Relaxed structures: In0.375Ga0.625As/In0.3125Ga0.6875As on GaAs(001)

Each layer is strained to the substrate's lattice, and an alloy is one quasirandom cell.

A superlattice of the two layers (48 As, 30 Ga and 18 In atoms), relaxed in r2SCAN:
96
Lattice="7.9917 0 0 0 7.9917 0 0 0 35.6866" pbc="T T T"
Ga 3.976 4.048 0.742
Ga 0.025 4.059 0.726
In 0.022 7.938 0.733
Ga 3.973 7.93 0.744
As 5.998 4.088 2.113
As 1.999 4.11 2.161
As 5.89 7.895 2.224
As 2.103 7.879 2.272
In 2.039 2.034 3.704
In 5.954 2.032 3.692
Ga 2.034 5.955 3.736
Ga 5.958 5.954 3.687
As 7.98 5.986 5.068
As 7.988 1.986 5.247
As 4.007 5.888 5.193
As 4 2.104 5.37
Ga 3.999 4.039 6.799
In 7.987 4.035 6.784
In 3.999 7.949 6.791
In 7.988 7.935 6.79
As 2.096 4.018 8.313
As 5.894 4.017 8.317
As 1.998 7.985 8.426
As 5.993 7.986 8.431
Ga 2.03 2.038 9.768
Ga 5.96 2.038 9.767
Ga 2.03 5.968 9.771
Ga 5.96 5.968 9.77
As 7.988 2.103 11.139
As 7.989 5.904 11.106
As 3.998 1.996 11.242
As 3.997 5.992 11.208
Ga 3.999 4.017 12.629
Ga 7.985 4.028 12.624
Ga 3.999 7.963 12.643
In 7.984 7.978 12.651
As 1.999 4.064 14.018
As 5.989 4.07 14.041
As 2.106 7.915 14.144
As 5.88 7.908 14.166
In 2.043 2.037 15.627
In 5.944 2.035 15.646
Ga 2.035 5.946 15.554
Ga 5.947 5.946 15.6
As 0.019 5.979 16.918
As 3.963 5.872 17.065
As 0.006 1.988 17.176
As 3.984 2.113 17.322
In 0.033 4.065 18.675
Ga 3.959 4.067 18.733
In 0.04 7.901 18.668
In 3.959 7.918 18.681
As 5.915 4.118 20.164
As 6 7.873 20.239
As 2.07 4.025 20.294
As 1.995 7.97 20.37
Ga 2.009 2.014 21.726
In 5.986 2.017 21.674
Ga 5.983 5.978 21.707
Ga 2.008 5.981 21.762
As 4.022 5.99 23.148
As 7.965 5.978 23.135
As 0.077 2.007 23.215
As 3.921 1.999 23.228
Ga 4.004 4.021 24.585
Ga 7.984 4.019 24.589
Ga 4.004 7.963 24.582
Ga 7.983 7.962 24.586
As 2 4.092 25.948
As 5.979 0.005 26.033
As 5.992 3.993 26.018
As 2.009 7.895 25.962
Ga 2.013 5.983 27.441
Ga 5.981 5.985 27.449
In 2.017 2.007 27.463
Ga 5.975 2.011 27.461
As 0.016 5.994 28.811
As 7.894 1.989 28.924
As 3.982 5.925 28.885
As 4.091 2.084 29.003
Ga 3.999 4.04 30.441
In 0.011 4.027 30.488
In 0.011 7.952 30.501
In 3.995 7.965 30.494
As 2.119 3.988 32.012
As 5.883 4.098 31.957
As 5.996 7.888 32.101
As 2.007 0.022 32.154
Ga 2.048 2.045 33.531
In 5.963 2.04 33.524
Ga 5.953 5.948 33.51
Ga 2.034 5.96 33.466
As 0.009 5.891 34.828
As 3.982 5.985 34.946
As 0.103 2.106 34.986
As 3.912 1.996 35.104
